Relaxed structures: C2/m SrBi2O4(100) on Fm-3m MgS(100)

3 cells of SrBi2O4(100) on 6 of MgS(100), with [011] along [011]; the film is strained by +4.1% and −1.5% in the plane and −0.7% along its normal. The learned potential PET-MAD placed the film on the substrate, for up to three pairs of terminations. DFT then relaxed up to 6 Å on each side of the interface, with the rest of the substrate held and the rest of the film rigid, and the same atoms of each slab alone.

The strained slab of C2/m SrBi2O4(100) alone (24 Bi, 48 O and 12 Sr atoms), relaxed in r2SCAN+rVV10:
84
Lattice="7.3259 0 0 0 10.9889 0 0 0 30.24" pbc="T T F"
Bi 1.758 1.911 7.08
Bi 4.201 5.573 7.079
Bi 6.642 9.236 7.079
O 0.052 0.42 7.382
O 0.031 3.099 7.449
O 2.495 4.083 7.383
O 2.474 6.761 7.449
O 4.936 7.746 7.383
O 4.915 10.425 7.45
Bi 5.602 1.639 7.498
Bi 0.719 5.302 7.498
Bi 3.161 8.965 7.498
O 2.369 1.479 8.958
O 4.811 5.142 8.958
O 7.253 8.805 8.958
O 5.65 1.668 9.501
O 0.766 5.331 9.501
O 3.208 8.994 9.501
Sr 0.276 0.246 10.133
Sr 2.718 3.909 10.133
Sr 5.16 7.572 10.133
Sr 3.816 0.299 10.61
Sr 6.257 3.962 10.611
Sr 1.374 7.625 10.611
O 0.875 2.548 11.255
O 3.317 6.211 11.255
O 5.759 9.874 11.255
O 4.184 2.727 11.766
O 6.626 6.39 11.766
O 1.742 10.053 11.766
Bi 0.936 2.57 13.264
Bi 3.378 6.233 13.264
Bi 5.82 9.896 13.264
O 4.044 0.123 13.412
O 6.503 1.114 13.38
O 6.486 3.786 13.412
O 1.619 4.777 13.38
O 1.602 7.449 13.412
O 4.061 8.44 13.38
Bi 4.752 2.311 13.679
Bi 7.194 5.973 13.679
Bi 2.31 9.636 13.679
Bi 0.002 0.491 16.56
Bi 2.444 4.154 16.56
Bi 4.886 7.817 16.56
O 0.711 2.682 16.827
O 3.153 6.345 16.827
O 5.595 10.008 16.827
O 5.577 1.688 16.858
O 0.693 5.351 16.858
O 3.135 9.014 16.858
Bi 3.816 0.227 16.972
Bi 6.258 3.89 16.972
Bi 1.374 7.553 16.972
O 0.569 0.074 18.471
O 3.011 3.737 18.471
O 5.453 7.4 18.471
O 3.886 0.238 18.987
O 6.328 3.901 18.987
O 1.444 7.564 18.987
Sr 0.939 2.498 19.638
Sr 3.381 6.161 19.638
Sr 5.823 9.824 19.638
Sr 4.478 2.544 20.098
Sr 6.92 6.207 20.098
Sr 2.036 9.87 20.098
O 6.429 1.13 20.753
O 1.545 4.793 20.753
O 3.987 8.456 20.753
O 2.398 1.315 21.254
O 4.84 4.978 21.254
O 7.282 8.641 21.254
Bi 6.467 1.162 22.764
O 7.154 3.366 22.814
Bi 1.583 4.825 22.764
O 2.27 7.029 22.814
Bi 4.025 8.488 22.764
O 4.712 10.691 22.814
O 4.695 2.381 22.87
O 7.137 6.044 22.87
O 2.253 9.707 22.87
Bi 2.972 0.895 23.147
Bi 5.414 4.558 23.147
Bi 0.53 8.221 23.147
